Relaxed crystal structures

Na2PtS2 (Cmc21), relaxed in HSE06:
{"group": "Cmc2_1", "cell": {"a": 3.551, "b": 10.431, "c": 10.906}, "sites": [["Na", "4a", 0, 0.0693, 0], ["Na", "4a", 0, 0.3282, 0.2136], ["Pt", "4a", 0, 0.3657, 0.8754], ["S", "4a", 0, 0.0507, 0.259], ["S", "4a", 0, 0.2177, 0.4926]]}

Sr2CdAs2 (Cmc21), relaxed in HSE06:
{"group": "Cmc2_1", "cell": {"a": 4.464, "b": 16.966, "c": 7.68}, "sites": [["Sr", "4a", 0, 0.297, 0.55], ["Sr", "4a", 0, 0.4648, 0.2055], ["Cd", "4a", 0, 0.0956, 0.3616], ["As", "4a", 0, 0.0622, 0.0009], ["As", "4a", 0, 0.3249, 0.9525]]}

Ca2CdAs2 (Cmc21), relaxed in HSE06:
{"group": "Cmc2_1", "cell": {"a": 4.317, "b": 16.461, "c": 7.227}, "sites": [["Ca", "4a", 0, 0.2995, 0.55], ["Ca", "4a", 0, 0.4661, 0.2034], ["Cd", "4a", 0, 0.0983, 0.3664], ["As", "4a", 0, 0.0639, -0.0072], ["As", "4a", 0, 0.3196, 0.9709]]}

Ca2CdSb2 (Cmc21), relaxed in HSE06:
{"group": "Cmc2_1", "cell": {"a": 4.636, "b": 17.487, "c": 7.431}, "sites": [["Ca", "4a", 0, 0.3017, 0.55], ["Ca", "4a", 0, 0.4745, 0.2203], ["Cd", "4a", 0, 0.0977, 0.3896], ["Sb", "4a", 0, 0.0668, 1.0028], ["Sb", "4a", 0, 0.3214, 0.9989]]}

Ca2HgAs2 (Cmc21), relaxed in HSE06:
{"group": "Cmc2_1", "cell": {"a": 4.319, "b": 16.461, "c": 7.175}, "sites": [["Ca", "4a", 0, 0.3001, 0.55], ["Ca", "4a", 0, 0.4682, 0.2004], ["Hg", "4a", 0, 0.0986, 0.3655], ["As", "4a", 0, 0.0658, 0.9877], ["As", "4a", 0, 0.3193, 0.9761]]}

Ca2HgAsP (Cmc21), relaxed in HSE06:
{"group": "Cmc2_1", "cell": {"a": 4.246, "b": 16.06, "c": 7.236}, "sites": [["Ca", "4a", 0, 0.2946, 0.55], ["Ca", "4a", 0, 0.4641, 0.1862], ["Hg", "4a", 0, 0.0991, 0.3532], ["As", "4a", 0, 0.0676, 0.9758], ["P", "4a", 0, 0.3203, 0.9525]]}

NaCaInSb2 (Cmc21), relaxed in HSE06:
{"group": "Cmc2_1", "cell": {"a": 4.663, "b": 17.642, "c": 7.091}, "sites": [["Ca", "4a", 0, 0.3096, 0.55], ["Na", "4a", 0, 0.478, 0.2656], ["In", "4a", 0, 0.0944, 0.4485], ["Sb", "4a", 0, 0.0663, 0.0515], ["Sb", "4a", 0, 0.3188, 1.058]]}

NaCaInAs2 (Cmc21), relaxed in HSE06:
{"group": "Cmc2_1", "cell": {"a": 4.352, "b": 16.608, "c": 6.749}, "sites": [["Ca", "4a", 0, 0.3092, 0.55], ["Na", "4a", 0, 0.4739, 0.2599], ["In", "4a", 0, 0.0939, 0.4387], ["As", "4a", 0, 0.0648, 0.049], ["As", "4a", 0, 0.3191, 0.0407]]}

SrCaCdSb2 (Cmc21), relaxed in HSE06:
{"group": "Cmc2_1", "cell": {"a": 4.7, "b": 18.208, "c": 7.375}, "sites": [["Sr", "4a", 0, 0.3024, 0.55], ["Ca", "4a", 0, 0.4779, 0.2454], ["Cd", "4a", 0, 0.097, 0.4157], ["Sb", "4a", 0, 0.0622, 1.0276], ["Sb", "4a", 0, 0.3277, 1.031]]}

NaCaGaAs2 (Cmc21), relaxed in HSE06:
{"group": "Cmc2_1", "cell": {"a": 4.203, "b": 16.099, "c": 6.706}, "sites": [["Ca", "4a", 0, 0.306, 0.55], ["Na", "4a", 0, 0.4727, 0.2599], ["Ga", "4a", 0, 0.0876, 0.4241], ["As", "4a", 0, 0.0625, 0.054], ["As", "4a", 0, 0.3277, 0.0141]]}

Sr2CdSb2 (Cmc21), relaxed in HSE06:
{"group": "Cmc2_1", "cell": {"a": 4.766, "b": 17.953, "c": 7.97}, "sites": [["Sr", "4a", 0, 0.2973, 0.55], ["Sr", "4a", 0, 0.4717, 0.2152], ["Cd", "4a", 0, 0.0936, 0.3738], ["Sb", "4a", 0, 0.0656, 0.0036], ["Sb", "4a", 0, 0.3271, 0.9662]]}

BaSrCdSb2 (Cmc21), relaxed in HSE06:
{"group": "Cmc2_1", "cell": {"a": 4.847, "b": 18.671, "c": 7.892}, "sites": [["Ba", "4a", 0, 0.2981, 0.55], ["Sr", "4a", 0, 0.4756, 0.2343], ["Cd", "4a", 0, 0.0925, 0.3943], ["Sb", "4a", 0, 0.0616, 0.0208], ["Sb", "4a", 0, 0.3332, 0.9908]]}

SrCaCdAs2 (Cmc21), relaxed in HSE06:
{"group": "Cmc2_1", "cell": {"a": 4.395, "b": 17.218, "c": 7.112}, "sites": [["Sr", "4a", 0, 0.3012, 0.55], ["Ca", "4a", 0, 0.4715, 0.2285], ["Cd", "4a", 0, 0.0976, 0.3958], ["As", "4a", 0, 0.0596, 0.0173], ["As", "4a", 0, 0.3266, 1.0077]]}
